Relaxed crystal structures

LaAlSn (I41md), relaxed in r2SCAN:
{"group": "I4_1md", "cell": {"a": 4.54, "c": 15.735}, "sites": [["La", "4a", 0, 0, 0], ["Al", "4a", 0, 0, 0.4164], ["Sn", "4a", 0, 0, 0.5823]]}

LaAlSn (P-6m2), relaxed in r2SCAN:
{"group": "P-6m2", "cell": {"a": 4.583, "c": 4.422}, "sites": [["La", "1a", 0, 0, 0], ["Al", "1d", "1/3", "2/3", 0.5], ["Sn", "1f", "2/3", "1/3", 0.5]]}

LaAlSn (P3m1), relaxed in r2SCAN:
{"group": "P3m1", "cell": {"a": 4.529, "c": 4.597}, "sites": [["La", "1a", 0, 0, 0], ["Al", "1b", "1/3", "2/3", 0.5904], ["Sn", "1c", "2/3", "1/3", 0.4573]]}

LaAlPb (I41md), relaxed in r2SCAN:
{"group": "I4_1md", "cell": {"a": 4.604, "c": 15.941}, "sites": [["La", "4a", 0, 0, 0], ["Al", "4a", 0, 0, 0.4166], ["Pb", "4a", 0, 0, 0.5826]]}

La2InAl2Sn (Imm2), relaxed in r2SCAN:
{"group": "Imm2", "cell": {"a": 4.588, "b": 4.506, "c": 15.854}, "sites": [["La", "2a", 0, 0, 0], ["La", "2b", 0, 0.5, 0.2463], ["Al", "2a", 0, 0, 0.4133], ["Al", "2b", 0, 0.5, 0.6684], ["Sn", "2a", 0, 0, 0.5796], ["In", "2b", 0, 0.5, 0.833]]}

La2GaAl2Sn (Imm2), relaxed in r2SCAN:
{"group": "Imm2", "cell": {"a": 4.413, "b": 4.535, "c": 15.43}, "sites": [["La", "2a", 0, 0, 0], ["La", "2b", 0, 0.5, 0.2587], ["Al", "2a", 0, 0, 0.4156], ["Al", "2b", 0, 0.5, 0.6791], ["Sn", "2a", 0, 0, 0.5874], ["Ga", "2b", 0, 0.5, 0.8392]]}

LaAlSn (Cmcm), relaxed in r2SCAN:
{"group": "Cmcm", "cell": {"a": 4.348, "b": 11.638, "c": 6.31}, "sites": [["La", "4c", 0, 0.3214, 0.25], ["Al", "4a", 0, 0, 0], ["Sn", "4c", 0, 0.6055, 0.25]]}

LaAl (Cmcm), relaxed in PBE:
{"group": "Cmcm", "cell": {"a": 9.488, "b": 7.773, "c": 5.762}, "sites": [["La", "8g", 0.1781, 0.3368, 0.25], ["Al", "4a", 0, 0, 0], ["Al", "4c", 0, 0.6965, 0.25]]}

La4InAl3 (Amm2), relaxed in r2SCAN:
{"group": "Amm2", "cell": {"a": 5.839, "b": 9.559, "c": 7.888}, "sites": [["La", "4d", 0, 0.1764, 0.333], ["La", "4e", 0.5, 0.1807, 0.6662], ["Al", "4c", 0.2547, 0, 0.0076], ["In", "2a", 0, 0, 0.6942], ["Al", "2b", 0.5, 0, 0.308]]}

La4InAl3 (Amm2), relaxed in PBE:
{"group": "Amm2", "cell": {"a": 5.836, "b": 9.593, "c": 7.873}, "sites": [["La", "4d", 0, 0.1776, 0.3325], ["La", "4e", 0.5, 0.1822, 0.6685], ["Al", "4c", 0.2548, 0, 0.009], ["In", "2a", 0, 0, 0.6923], ["Al", "2b", 0.5, 0, 0.3122]]}
